Relaxed structures from a DFT study of the reaction O-H* + SiH3Me → O-SiH2Me* + H2 (first ligand exchange) on amorphous SiO2 with 4.1 OH per nm²

They can include metastable forms, forms that only their symmetry keeps from distorting, and reference structures, such as a clean host or a free molecule. Many lattices were held, and may come from another functional. Learned potentials proposed many of the starting structures, and made any amorphous part.

A slab (1 C, 16 H, 60 O and 30 Si atoms), relaxed in r2SCAN+rVV10 with the first 34 atoms held:
107
Lattice="12.0481 0 0 -0.1842 12.0409 0 0 0 27.5" pbc="T T F"
H 6.495 8.504 6
H 1.397 2.37 6.221
H 5.891 4.253 6.189
H 11.44 11.547 6.236
O 0.269 11.59 6.618
O 0.771 2.226 6.933
O 8.161 3.645 7.092
H 10.634 4.226 7.212
Si 6.606 3.958 7.436
Si 6.571 8.685 7.449
Si 0.771 0.764 7.654
O 7.192 10.182 7.744
H 2.94 4.14 7.884
Si 9.444 3.98 8.027
O 5.941 2.668 8.148
O 7.549 7.546 8.092
O 5.076 8.57 8.086
O 2.237 0.405 8.21
O 6.488 5.182 8.481
O 9.145 0.083 8.704
O 11.695 0.874 8.784
O 9.067 5.368 8.81
O 3.884 10.753 8.875
O 9.703 2.679 8.951
Si 7.654 6.183 8.968
Si 7.948 10.878 9
Si 3.326 0.06 9.346
Si 10.2 1.178 9.301
Si 4.285 9.267 9.312
O 8.806 9.659 9.647
O 2.968 8.441 9.835
O 6.863 11.426 10.101
O 5.329 9.28 10.562
O 2.308 11.819 10.685
Si 3.018 4.294 9.33
O 3.008 5.891 9.459
O 4.47 1.165 9.662
Si 5.368 2.516 9.671
O 4.389 3.751 9.99
O 1.814 3.586 10.158
O 7.323 6.418 10.537
Si 2.852 7.019 10.573
O 6.529 2.62 10.814
O 10.357 1.095 10.902
Si 9.198 9.473 11.215
O 1.409 6.785 11.281
O 10.686 9.999 11.497
O 11.733 3.282 11.551
O 4.136 7.026 11.577
Si 1.302 3.311 11.673
O 9.008 7.959 11.711
Si 7.111 11.491 11.706
O 9.045 3.185 11.763
Si 10.453 2.368 11.908
Si 4.964 8.399 11.91
O 7.974 0.861 12.036
Si 7.616 2.434 12.01
Si 7.661 7.083 11.966
Si 2.012 0.28 12.141
O 8.18 10.359 12.104
O 1.95 1.915 12.231
O 0.337 11.784 12.386
O 6.411 7.999 12.488
O 1.699 4.571 12.652
Si 1.184 6.121 12.75
O 5.866 11.329 12.727
O 3.97 9.255 12.849
Si 11.426 10.571 12.813
O 7.947 6.054 13.172
O 2.772 11.625 13.267
O 10.722 1.834 13.401
O 11.72 6.132 13.356
O 0.23 9.311 13.362
O 7.151 2.763 13.524
O 1.971 7.174 13.719
O 10.364 11.221 13.878
Si 3.378 10.275 13.956
Si 1.175 8.454 14.371
Si 5.96 11.287 14.381
Si 10.316 0.696 14.473
H 8.034 10.448 14.551
Si 8.24 6.476 14.731
O 8.767 0.945 14.831
Si 11.196 6.605 14.842
O 9.709 7.199 14.753
Si 7.403 1.86 14.882
O 2.284 9.505 14.884
O 7.138 10.27 14.863
O 4.578 10.685 14.938
O 6.24 0.739 14.95
H 7.042 8.364 15.13
O 7.112 7.422 15.357
O 0.155 7.756 15.426
H 2.38 0.72 15.545
O 8.348 5.129 15.638
H 0.534 3.022 15.718
O 11.255 0.857 15.764
H 11.769 4.625 15.832
O 11.101 5.323 15.846
H 9.258 4.962 15.942
H 7.553 3.718 16.064
O 7.326 2.773 16.185
Si 0.363 1.755 16.503
C 1.971 0.85 16.551
H 1.669 11.903 17.004
H 2.71 1.406 17.136
H 11.921 2.119 17.85

A slab (1 C, 16 H, 60 O and 30 Si atoms), relaxed in r2SCAN+rVV10 with the first 34 atoms held:
107
Lattice="12.0481 0 0 -0.1842 12.0409 0 0 0 27.5" pbc="T T F"
H 6.495 8.504 6
H 1.397 2.37 6.221
H 5.891 4.253 6.189
H 11.44 11.547 6.235
O 0.269 11.591 6.618
O 0.771 2.226 6.933
O 8.161 3.645 7.092
H 10.633 4.226 7.212
Si 6.606 3.958 7.436
Si 6.571 8.685 7.449
Si 0.771 0.764 7.654
O 7.192 10.182 7.743
H 2.94 4.14 7.884
Si 9.444 3.98 8.027
O 5.941 2.668 8.148
O 7.549 7.546 8.092
O 5.076 8.57 8.086
O 2.237 0.405 8.21
O 6.488 5.182 8.481
O 9.145 0.083 8.704
O 11.695 0.874 8.784
O 9.067 5.368 8.81
O 3.884 10.753 8.875
O 9.703 2.679 8.951
Si 7.654 6.183 8.968
Si 7.948 10.878 9
Si 3.326 0.06 9.347
Si 10.2 1.178 9.301
Si 4.285 9.267 9.312
O 8.806 9.659 9.647
O 2.968 8.441 9.835
O 6.863 11.426 10.101
O 5.329 9.28 10.562
O 2.308 11.819 10.685
Si 3.021 4.285 9.325
O 3.013 5.882 9.459
O 4.471 1.164 9.66
Si 5.365 2.514 9.664
O 4.392 3.751 9.993
O 1.818 3.549 10.126
O 7.33 6.415 10.538
Si 2.851 7.017 10.563
O 6.539 2.623 10.788
O 10.359 1.097 10.902
O 1.397 6.786 11.249
Si 9.178 9.495 11.222
O 11.757 3.271 11.544
O 10.649 10.048 11.515
O 4.129 7.027 11.578
O 9.058 3.202 11.713
Si 1.326 3.286 11.651
O 9.028 7.969 11.684
Si 7.09 11.507 11.713
Si 10.461 2.38 11.896
Si 4.978 8.388 11.915
O 7.977 0.874 12.033
Si 7.635 2.451 11.968
Si 7.703 7.078 11.959
Si 1.994 0.264 12.14
O 8.125 10.345 12.108
O 1.969 1.899 12.224
O 0.305 11.806 12.369
O 6.415 7.94 12.503
O 1.759 4.561 12.59
Si 1.171 6.082 12.696
O 5.832 11.407 12.735
Si 11.394 10.606 12.832
O 4.019 9.235 12.898
O 8.071 6.044 13.14
O 11.703 6.024 13.282
O 2.715 11.562 13.259
O 10.677 1.88 13.407
O 0.177 9.335 13.387
O 7.167 2.829 13.471
H 4.92 5.214 13.589
O 1.907 7.147 13.699
O 10.352 11.27 13.903
Si 3.339 10.241 13.974
Si 1.086 8.413 14.361
Si 5.879 11.415 14.393
Si 10.293 0.739 14.483
C 4.662 5.007 14.631
Si 8.383 6.504 14.684
O 8.723 0.97 14.825
Si 7.406 1.948 14.837
H 4.805 3.938 14.813
H 3.598 5.232 14.756
O 8.4 8.102 14.841
H 7.643 8.71 14.797
O 6.182 0.887 14.94
Si 11.432 6.206 14.899
O 2.251 9.423 14.877
O 7.075 10.452 14.931
O 4.511 10.77 14.943
H 7.971 10.807 14.874
O 9.858 6.026 15.137
O 0.033 7.657 15.362
H 5.437 7.488 15.545
O 7.291 5.741 15.621
O 0.136 5.016 15.712
O 11.231 0.852 15.792
Si 5.657 6.039 15.8
H 7.498 3.899 15.941
O 7.451 2.94 16.095
H 11.287 1.703 16.234
H 0.804 5.271 16.351
H 5.331 5.729 17.21
